Relaxed crystal structures

Ba2SrWO6 (C2/m), relaxed in r2SCAN:
{"group": "C2/m", "cell": {"a": 10.444, "b": 6.036, "c": 6.138, "beta": 125.03}, "sites": [["Ba", "4i", 0.2477, 0, 0.7409], ["Sr", "2a", 0, 0, 0], ["W", "2d", 0, 0.5, 0.5], ["O", "4i", 0.2815, 0, 0.2089], ["O", "8j", 0.0404, 0.2749, 0.3233]]}

BaV2O6 (C222), relaxed in r2SCAN:
{"group": "C222", "cell": {"a": 8.479, "b": 12.667, "c": 7.929}, "sites": [["Ba", "2a", 0, 0, 0], ["Ba", "4h", 0, 0.1638, 0.5], ["V", "4k", 0.25, 0.25, 0.9346], ["V", "8l", 0.176, 0.4265, 0.2599], ["O", "4j", 0, 0.5, 0.2464], ["O", "8l", 0.094, 0.2257, 0.8178], ["O", "8l", 0.1671, 0.001, 0.7005], ["O", "8l", 0.1686, 0.3402, 0.4124], ["O", "8l", 0.2244, 0.3668, 0.0615]]}

Ba3Ga3NbSi2O14 (P321), relaxed in r2SCAN:
{"group": "P321", "cell": {"a": 8.537, "c": 5.2}, "sites": [["Ba", "3e", 0.4305, 0, 0], ["Ga", "3f", 0.7438, 0, 0.5], ["Nb", "1a", 0, 0, 0], ["Si", "2d", "1/3", "2/3", 0.4805], ["O", "2d", "1/3", "2/3", 0.7872], ["O", "6g", 0.1096, 0.8925, 0.7737], ["O", "6g", 0.1758, 0.701, 0.3549]]}

Ba3SrNb2O9 (P63/m), relaxed in r2SCAN:
{"group": "P6_3/m", "cell": {"a": 6.077, "c": 15.499}, "sites": [["Ba", "2a", 0, 0, 0.25], ["Ba", "4f", "1/3", "2/3", 0.122], ["Sr", "2b", 0, 0, 0], ["Nb", "4f", "1/3", "2/3", 0.654], ["O", "6h", 0.4754, 0.0425, 0.25], ["O", "12i", 0.1156, 0.354, 0.5993]]}

Ba2LaNbO6 (C2/m), relaxed in r2SCAN:
{"group": "C2/m", "cell": {"a": 10.529, "b": 6.092, "c": 6.171, "beta": 125.13}, "sites": [["Ba", "4i", 0.2478, 0, 0.7407], ["La", "2a", 0, 0, 0], ["Nb", "2d", 0, 0.5, 0.5], ["O", "4i", 0.2738, 0, 0.2012], ["O", "8j", 0.0402, 0.2687, 0.3152]]}

Ba2LuBiO6 (R-3), relaxed in r2SCAN:
{"group": "R-3", "cell": {"a": 6.038, "c": 14.723}, "sites": [["Ba", "6c", 0, 0, 0.2502], ["Lu", "3a", 0, 0, 0], ["Bi", "3b", 0, 0, 0.5], ["O", "18f", 0.007, 0.4683, 0.2486]]}

BaLa2PtO5 (P4/mbm), relaxed in r2SCAN:
{"group": "P4/mbm", "cell": {"a": 6.908, "c": 5.945}, "sites": [["Ba", "2a", 0, 0, 0], ["La", "4h", 0.1753, 0.6753, 0.5], ["Pt", "2d", 0, 0.5, 0], ["O", "2b", 0, 0, 0.5], ["O", "8k", 0.3586, 0.8586, 0.2464]]}

BaTiO3 (P63/mmc), relaxed in r2SCAN:
{"group": "P6_3/mmc", "cell": {"a": 5.727, "c": 13.954}, "sites": [["Ba", "2b", 0, 0, 0.25], ["Ba", "4f", "1/3", "2/3", 0.097], ["Ti", "2a", 0, 0, 0], ["Ti", "4f", "1/3", "2/3", 0.6537], ["O", "6h", 0.5179, 0.0358, 0.25], ["O", "12k", 0.1652, 0.3304, 0.5806]]}

Ba3MgNb2O9 (P-3m1), relaxed in r2SCAN:
{"group": "P-3m1", "cell": {"a": 5.785, "c": 7.1}, "sites": [["Ba", "1a", 0, 0, 0], ["Ba", "2d", "1/3", "2/3", 0.3331], ["Mg", "1b", 0, 0, 0.5], ["Nb", "2d", "1/3", "2/3", 0.8212], ["O", "3e", 0.5, 0, 0], ["O", "6i", 0.1718, 0.8282, 0.6745]]}

BaNb2O6 (Pmma), relaxed in r2SCAN:
{"group": "Pmma", "cell": {"a": 10.503, "b": 3.924, "c": 6.163}, "sites": [["Ba", "2e", 0.25, 0, 0.1831], ["Nb", "4j", 0.0774, 0.5, 0.7147], ["O", "2b", 0, 0.5, 0], ["O", "2f", 0.25, 0.5, 0.8437], ["O", "4i", 0.0845, 0, 0.7205], ["O", "4j", 0.1077, 0.5, 0.3969]]}

BaY2NiO5 (Immm), relaxed in r2SCAN:
{"group": "Immm", "cell": {"a": 3.765, "b": 5.756, "c": 11.312}, "sites": [["Ba", "2a", 0, 0, 0], ["Y", "4j", 0.5, 0, 0.2975], ["Ni", "2c", 0.5, 0.5, 0], ["O", "2d", 0.5, 0, 0.5], ["O", "8l", 0, 0.24, 0.3512]]}
